Relaxed structures from a DFT study of SOCl2 adsorbed on Si(100)-(2×1), with one Cl on each dimer atom

They can include metastable forms and reference structures, such as a clean host or a free molecule. Learned potentials proposed many of the starting structures, and made any amorphous part.

A slab (Cl10H16OSSi56), relaxed in r2SCAN+rVV10 with the first 32 atoms held:
84
Lattice="10.8715 0 0 0 10.8715 0 0 0 32" pbc="T T F"
H 0.805 0.805 5.004
H 6.24 0.804 5
H 1.913 1.913 5.004
H 7.35 1.914 5
H 3.523 3.523 5.004
H 8.958 3.522 5
H 4.63 4.63 5.004
H 10.068 4.632 5
H 0.804 6.24 5
H 6.241 6.241 5.004
H 7.348 7.348 5.004
H 1.914 7.35 5
H 3.522 8.958 5
H 8.959 8.959 5.004
H 4.632 10.068 5
H 10.066 10.066 5.004
Si 0 0 5.927
Si 5.436 0 5.927
Si 2.718 2.718 5.927
Si 8.154 2.718 5.927
Si 0 5.436 5.927
Si 5.436 5.436 5.927
Si 2.718 8.154 5.927
Si 8.154 8.154 5.927
Si 4.077 1.359 7.286
Si 9.513 1.359 7.286
Si 1.359 4.077 7.286
Si 6.795 4.077 7.286
Si 4.077 6.795 7.286
Si 9.513 6.795 7.286
Si 1.359 9.513 7.286
Si 6.795 9.513 7.286
Si 8.132 0.022 8.643
Si 5.457 2.696 8.643
Si 10.85 2.74 8.643
Si 8.176 5.414 8.643
Si 2.696 5.458 8.642
Si 0.022 8.132 8.643
Si 5.414 8.176 8.642
Si 2.739 10.85 8.643
Si 1.359 1.36 9.923
Si 4.076 4.076 9.922
Si 6.794 6.795 9.921
Si 9.513 9.513 9.922
Si 6.795 1.359 10.077
Si 9.513 4.077 10.077
Si 1.36 6.795 10.077
Si 4.077 9.513 10.077
Si -0.001 0.002 11.245
Si 2.718 2.718 11.246
Si 5.434 5.436 11.243
Si 8.154 8.153 11.243
Si 5.435 0.001 11.474
Si 8.154 2.718 11.474
Si 0.002 5.434 11.474
Si 2.719 8.154 11.474
Si 9.579 1.296 12.728
Si 4.011 1.425 12.727
Si 1.425 4.011 12.728
Si 6.726 4.141 12.721
Si 4.142 6.728 12.726
Si 9.448 6.859 12.723
Si 6.861 9.448 12.723
Si 1.296 9.581 12.723
Si 2.215 0.504 13.942
Si 0.504 2.216 13.944
Si 4.933 3.222 13.942
Si 3.222 4.933 13.943
Si 7.65 5.936 13.932
Si 5.941 7.65 13.934
Si 10.368 8.659 13.93
Si 8.657 10.368 13.937
Cl 2.711 0.003 15.874
Cl 0.005 2.712 15.877
Cl 5.436 2.724 15.873
Cl 2.725 5.435 15.876
Cl 8.15 5.415 15.863
Cl 5.443 8.149 15.871
Cl 10.866 8.163 15.868
Cl 8.17 10.845 15.88
S 8.236 7.996 18.266
O 8.368 9.263 18.932
Cl 9.763 6.741 18.982
Cl 6.621 6.985 19.143

A slab (Cl10H16OSSi56), relaxed in r2SCAN+rVV10 with the first 32 atoms held:
84
Lattice="10.8715 0 0 0 10.8715 0 0 0 32" pbc="T T F"
H 0.805 0.805 5.004
H 6.24 0.804 5
H 1.913 1.913 5.004
H 7.35 1.914 5
H 3.523 3.523 5.004
H 8.958 3.522 5
H 4.63 4.63 5.004
H 10.068 4.632 5
H 0.804 6.24 5
H 6.241 6.241 5.004
H 7.348 7.348 5.004
H 1.914 7.35 5
H 3.522 8.958 5
H 8.959 8.959 5.004
H 4.632 10.068 5
H 10.066 10.066 5.004
Si 0 0 5.927
Si 5.436 0 5.927
Si 2.718 2.718 5.927
Si 8.154 2.718 5.927
Si 0 5.436 5.927
Si 5.436 5.436 5.927
Si 2.718 8.154 5.927
Si 8.154 8.154 5.927
Si 4.077 1.359 7.286
Si 9.513 1.359 7.286
Si 1.359 4.077 7.286
Si 6.795 4.077 7.286
Si 4.077 6.795 7.286
Si 9.513 6.795 7.286
Si 1.359 9.513 7.286
Si 6.795 9.513 7.286
Si 8.132 0.022 8.643
Si 5.458 2.696 8.643
Si 10.85 2.74 8.642
Si 8.176 5.414 8.643
Si 2.696 5.458 8.642
Si 0.022 8.133 8.643
Si 5.414 8.175 8.643
Si 2.74 10.85 8.643
Si 1.358 1.359 9.922
Si 4.077 4.077 9.921
Si 6.795 6.795 9.922
Si 9.513 9.514 9.923
Si 6.795 1.359 10.077
Si 9.513 4.077 10.077
Si 1.36 6.795 10.077
Si 4.077 9.512 10.077
Si 0 0 11.246
Si 2.716 2.718 11.242
Si 5.436 5.435 11.242
Si 8.153 8.155 11.245
Si 5.436 0 11.473
Si 8.156 2.716 11.474
Si 0.001 5.436 11.474
Si 2.717 8.155 11.474
Si 9.579 1.294 12.728
Si 4.009 1.423 12.721
Si 1.425 4.01 12.726
Si 6.731 4.141 12.722
Si 4.144 6.73 12.723
Si 9.45 6.863 12.723
Si 6.862 9.449 12.727
Si 1.294 9.579 12.727
Si 2.216 0.504 13.941
Si 0.504 2.215 13.943
Si 4.933 3.218 13.931
Si 3.225 4.932 13.934
Si 7.651 5.941 13.929
Si 5.94 7.65 13.936
Si 10.369 8.657 13.941
Si 8.658 10.369 13.943
Cl 2.718 0.006 15.873
Cl 0.008 2.716 15.876
Cl 5.434 2.695 15.862
Cl 2.727 5.43 15.871
Cl 8.149 5.445 15.867
Cl 5.454 8.126 15.88
Cl 10.866 8.156 15.874
Cl 8.16 10.864 15.877
S 5.524 5.272 18.265
O 5.654 6.539 18.931
Cl 7.052 4.018 18.983
Cl 3.909 4.258 19.139

A slab (Cl10H16OSSi56), relaxed in r2SCAN+rVV10 with the first 32 atoms held:
84
Lattice="10.8715 0 0 0 10.8715 0 0 0 32" pbc="T T F"
H 0.805 0.805 5.004
H 6.24 0.804 5
H 1.913 1.913 5.004
H 7.35 1.914 5
H 3.523 3.523 5.004
H 8.958 3.522 5
H 4.63 4.63 5.004
H 10.068 4.632 5
H 0.804 6.24 5
H 6.241 6.241 5.004
H 7.348 7.348 5.004
H 1.914 7.35 5
H 3.522 8.958 5
H 8.959 8.959 5.004
H 4.632 10.068 5
H 10.066 10.066 5.004
Si 0 0 5.927
Si 5.436 0 5.927
Si 2.718 2.718 5.927
Si 8.154 2.718 5.927
Si 0 5.436 5.927
Si 5.436 5.436 5.927
Si 2.718 8.154 5.927
Si 8.154 8.154 5.927
Si 4.077 1.359 7.286
Si 9.513 1.359 7.286
Si 1.359 4.077 7.286
Si 6.795 4.077 7.286
Si 4.077 6.795 7.286
Si 9.513 6.795 7.286
Si 1.359 9.513 7.286
Si 6.795 9.513 7.286
Si 8.133 0.021 8.643
Si 5.458 2.696 8.642
Si 10.85 2.739 8.643
Si 8.176 5.414 8.643
Si 2.696 5.458 8.643
Si 0.022 8.132 8.643
Si 5.415 8.175 8.643
Si 2.74 10.85 8.643
Si 1.358 1.357 9.922
Si 4.077 4.076 9.921
Si 6.796 6.795 9.922
Si 9.513 9.512 9.924
Si 6.795 1.359 10.077
Si 9.513 4.077 10.077
Si 1.359 6.795 10.077
Si 4.077 9.512 10.077
Si 0 -0.001 11.246
Si 2.718 2.717 11.242
Si 5.436 5.434 11.242
Si 8.155 8.152 11.246
Si 5.437 0 11.473
Si 8.156 2.716 11.474
Si 0.001 5.436 11.475
Si 2.717 8.155 11.474
Si 9.58 1.293 12.728
Si 4.009 1.423 12.722
Si 1.425 4.009 12.723
Si 6.731 4.142 12.721
Si 4.143 6.729 12.721
Si 9.449 6.861 12.728
Si 6.862 9.448 12.725
Si 1.294 9.579 12.728
Si 2.216 0.503 13.943
Si 0.505 2.215 13.942
Si 4.935 3.218 13.931
Si 3.224 4.93 13.932
Si 7.649 5.94 13.935
Si 5.94 7.65 13.933
Si 10.37 8.657 13.943
Si 8.658 10.368 13.942
Cl 2.719 0.006 15.874
Cl 0.007 2.719 15.873
Cl 5.441 2.699 15.86
Cl 2.709 5.433 15.865
Cl 8.124 5.448 15.879
Cl 5.439 8.129 15.872
Cl 10.866 8.158 15.875
Cl 8.157 10.862 15.874
S 5.182 5.388 18.287
O 4.665 6.621 18.814
Cl 4 3.834 19.058
Cl 6.953 4.95 19.325

A slab (Cl10H16OSSi56), relaxed in r2SCAN+rVV10 with the first 32 atoms held:
84
Lattice="10.8715 0 0 0 10.8715 0 0 0 32" pbc="T T F"
H 0.805 0.805 5.004
H 6.24 0.804 5
H 1.913 1.913 5.004
H 7.35 1.914 5
H 3.523 3.523 5.004
H 8.958 3.522 5
H 4.63 4.63 5.004
H 10.068 4.632 5
H 0.804 6.24 5
H 6.241 6.241 5.004
H 7.348 7.348 5.004
H 1.914 7.35 5
H 3.522 8.958 5
H 8.959 8.959 5.004
H 4.632 10.068 5
H 10.066 10.066 5.004
Si 0 0 5.927
Si 5.436 0 5.927
Si 2.718 2.718 5.927
Si 8.154 2.718 5.927
Si 0 5.436 5.927
Si 5.436 5.436 5.927
Si 2.718 8.154 5.927
Si 8.154 8.154 5.927
Si 4.077 1.359 7.286
Si 9.513 1.359 7.286
Si 1.359 4.077 7.286
Si 6.795 4.077 7.286
Si 4.077 6.795 7.286
Si 9.513 6.795 7.286
Si 1.359 9.513 7.286
Si 6.795 9.513 7.286
Si 8.132 0.022 8.643
Si 5.458 2.696 8.643
Si 10.85 2.74 8.643
Si 8.176 5.414 8.642
Si 2.697 5.457 8.643
Si 0.022 8.132 8.642
Si 5.414 8.176 8.643
Si 2.74 10.85 8.643
Si 1.36 1.36 9.922
Si 4.078 4.077 9.923
Si 6.794 6.793 9.922
Si 9.512 9.512 9.921
Si 6.795 1.36 10.077
Si 9.513 4.077 10.077
Si 1.36 6.795 10.077
Si 4.077 9.513 10.077
Si -0.001 0 11.242
Si 2.719 2.718 11.245
Si 5.436 5.436 11.246
Si 8.154 8.152 11.242
Si 5.436 0.001 11.473
Si 8.152 2.72 11.474
Si 0 5.437 11.474
Si 2.719 8.153 11.474
Si 9.578 1.294 12.722
Si 4.014 1.425 12.727
Si 1.427 4.014 12.724
Si 6.729 4.144 12.728
Si 4.143 6.729 12.727
Si 9.446 6.86 12.725
Si 6.859 9.444 12.721
Si 1.294 9.579 12.722
Si 2.215 0.504 13.936
Si 0.506 2.214 13.93
Si 4.933 3.222 13.943
Si 3.222 4.933 13.941
Si 7.651 5.94 13.942
Si 5.94 7.651 13.941
Si 10.368 8.66 13.933
Si 8.654 10.369 13.932
Cl 2.689 0.015 15.879
Cl 8.128 -0.001 15.861
Cl 0.011 2.705 15.87
Cl 5.428 2.724 15.877
Cl 2.721 5.429 15.874
Cl 8.153 5.444 15.875
Cl 5.442 8.153 15.873
Cl 10.868 8.156 15.868
S 10.706 0.018 18.261
O 1.109 0.071 18.924
Cl 9.534 1.593 19.01
Cl 9.615 9.313 19.113

A slab (Cl10H16OSSi56), relaxed in r2SCAN+rVV10 with the first 32 atoms held:
84
Lattice="10.8715 0 0 0 10.8715 0 0 0 32" pbc="T T F"
H 0.805 0.805 5.004
H 6.24 0.804 5
H 1.913 1.913 5.004
H 7.35 1.914 5
H 3.523 3.523 5.004
H 8.958 3.522 5
H 4.63 4.63 5.004
H 10.068 4.632 5
H 0.804 6.24 5
H 6.241 6.241 5.004
H 7.348 7.348 5.004
H 1.914 7.35 5
H 3.522 8.958 5
H 8.959 8.959 5.004
H 4.632 10.068 5
H 10.066 10.066 5.004
Si 0 0 5.927
Si 5.436 0 5.927
Si 2.718 2.718 5.927
Si 8.154 2.718 5.927
Si 0 5.436 5.927
Si 5.436 5.436 5.927
Si 2.718 8.154 5.927
Si 8.154 8.154 5.927
Si 4.077 1.359 7.286
Si 9.513 1.359 7.286
Si 1.359 4.077 7.286
Si 6.795 4.077 7.286
Si 4.077 6.795 7.286
Si 9.513 6.795 7.286
Si 1.359 9.513 7.286
Si 6.795 9.513 7.286
Si 8.135 0.019 8.645
Si 5.458 2.696 8.643
Si 10.859 2.735 8.642
Si 8.168 5.419 8.64
Si 2.695 5.459 8.644
Si 0.019 8.135 8.645
Si 5.419 8.168 8.641
Si 2.735 10.858 8.642
Si 1.366 1.366 9.943
Si 4.077 4.077 9.922
Si 6.79 6.79 9.939
Si 9.514 9.513 9.934
Si 6.797 1.357 10.075
Si 9.512 4.077 10.053
Si 1.356 6.798 10.077
Si 4.076 9.511 10.052
Si 0.002 0.002 11.262
Si 2.731 2.732 11.267
Si 5.424 5.426 11.261
Si 8.153 8.152 11.26
Si 8.173 2.718 11.455
Si 10.851 5.435 11.455
Si 2.718 8.172 11.456
Si 5.436 10.851 11.452
Si 9.576 1.3 12.739
Si 4.017 1.384 12.71
Si 1.387 4.019 12.711
Si 6.765 4.14 12.707
Si 4.138 6.763 12.709
Si 9.449 6.854 12.74
Si 6.854 9.449 12.735
Si 1.299 9.575 12.741
Si 2.216 0.504 13.949
Si 0.504 2.218 13.948
Si 7.646 5.94 13.947
Si 5.935 7.653 13.945
Si 10.361 8.663 13.939
Si 8.661 10.363 13.936
Si 5.17 2.983 13.98
Si 2.979 5.175 13.99
O 4.065 4.066 14.511
Cl 6.032 2.158 15.639
Cl 2.144 6.038 15.633
Cl 2.73 0.034 15.886
Cl 0.028 2.729 15.885
Cl 8.117 5.431 15.889
Cl 5.425 8.126 15.881
Cl 10.71 8.312 15.934
Cl 8.301 10.716 15.929
S 4.946 4.632 17.725
Cl 3.368 3.376 17.854
Cl 4.392 6.208 18.863
